Relaxed crystal structures

B3C3N2 (P-6m2), relaxed in r2SCAN:
{"group": "P-6m2", "cell": {"a": 5.074, "c": 7.01}, "sites": [["B", "1c", "1/3", "2/3", 0], ["B", "1e", "2/3", "1/3", 0], ["C", "3j", 0.1591, 0.8409, 0], ["C", "3j", 0.8409, 0.1591, 0], ["N", "1b", 0, 0, 0.5], ["N", "3k", 0.5, 0.5, 0.5], ["B", "1d", "1/3", "2/3", 0.5], ["B", "3k", 0.8335, 0.1665, 0.5]]}

RbB5C7N4 (P3m1), relaxed in r2SCAN:
{"group": "P3m1", "cell": {"a": 5.025, "c": 8.877}, "sites": [["B", "1b", "1/3", "2/3", 0], ["C", "1c", "2/3", "1/3", -0.0012], ["C", "3d", 0.1627, 0.8373, -0.0019], ["C", "3d", 0.8349, 0.1651, -0.0023], ["Rb", "1a", 0, 0, 0.3017], ["N", "1a", 0, 0, 0.6478], ["N", "3d", 0.5, 0.5, 0.6456], ["B", "1c", "2/3", "1/3", 0.6509], ["B", "3d", 0.1669, 0.8331, 0.6527]]}

KB4C2N3 (Cmcm), relaxed in r2SCAN:
{"group": "Cmcm", "cell": {"a": 7.644, "b": 13.234, "c": 10.744}, "sites": [["K", "8f", 0, 0.1548, -0.0016], ["C", "4c", 0, 0.9264, 0.25], ["C", "4c", 0, 0.0349, 0.25], ["C", "8g", 0.3375, 0.3722, 0.25], ["B", "4c", 0, 0.261, 0.25], ["B", "4c", 0, 0.5926, 0.25], ["B", "8g", 0.3347, 0.9281, 0.25], ["B", "8g", 0.3349, 0.2586, 0.25], ["B", "8g", 0.3296, 0.5921, 0.25], ["N", "4c", 0, 0.3713, 0.25], ["N", "4c", 0, 0.7019, 0.25], ["N", "8g", 0.3373, 0.0387, 0.25], ["N", "8g", 0.3335, 0.7039, 0.25]]}

BaB8C2N6 (Pnnm), relaxed in r2SCAN:
{"group": "Pnnm", "cell": {"a": 8.837, "b": 10.363, "c": 5.115}, "sites": [["Ba", "2a", 0, 0, 0], ["C", "4g", 0.1688, 0.2488, 0], ["B", "4g", 0.3364, 0.2469, 0], ["B", "4g", 0.8347, 0.2566, 0], ["B", "8h", 0.0861, 0.2573, 0.2518], ["N", "4g", 0.6688, 0.2479, 0], ["N", "8h", 0.4195, 0.2475, 0.2501]]}

RbB4CN3 (P63/mmc), relaxed in r2SCAN:
{"group": "P6_3/mmc", "cell": {"a": 5.117, "c": 11.282}, "sites": [["Rb", "2a", 0, 0, 0], ["C", "2c", "1/3", "2/3", 0.25], ["B", "2d", "1/3", "2/3", 0.75], ["B", "6h", 0.1667, 0.3334, 0.25], ["N", "6h", 0.8339, 0.6678, 0.25]]}

RbB4CN3 (C2/c), relaxed in r2SCAN:
{"group": "C2/c", "cell": {"a": 5.117, "b": 8.865, "c": 11.355, "beta": 91.65}, "sites": [["Rb", "4c", 0.25, 0.25, 0], ["C", "4e", 0, 0.1751, 0.25], ["B", "4e", 0, 0.3425, 0.25], ["B", "4e", 0, 0.8422, 0.25], ["B", "8f", 0.2508, 0.0911, 0.2527], ["N", "4e", 0, 0.6749, 0.25], ["N", "8f", 0.2495, 0.4251, 0.2477]]}

RbB4CN3 (Pccn), relaxed in r2SCAN:
{"group": "Pccn", "cell": {"a": 5.12, "b": 11.366, "c": 8.861}, "sites": [["Rb", "4a", 0, 0, 0], ["C", "4c", 0.25, 0.25, 0.9198], ["B", "4c", 0.25, 0.25, 0.0886], ["N", "4d", 0.25, 0.75, 0.0808], ["B", "4d", 0.25, 0.75, 0.915], ["N", "8e", -0.0044, 0.2476, 0.1695], ["B", "8e", -0.0024, 0.2526, 0.8356]]}

RbB4CN3 (P-62m), relaxed in r2SCAN:
{"group": "P-62m", "cell": {"a": 8.865, "c": 5.698}, "sites": [["Rb", "3f", 0.3437, 0, 0], ["C", "3g", 0.4998, 0, 0.5], ["N", "1b", 0, 0, 0.5], ["N", "2d", "1/3", "2/3", 0.5], ["N", "6k", 0.3296, 0.1646, 0.5], ["B", "3g", 0.1664, 0, 0.5], ["B", "3g", 0.6688, 0, 0.5], ["B", "6k", 0.5, 0.169, 0.5]]}
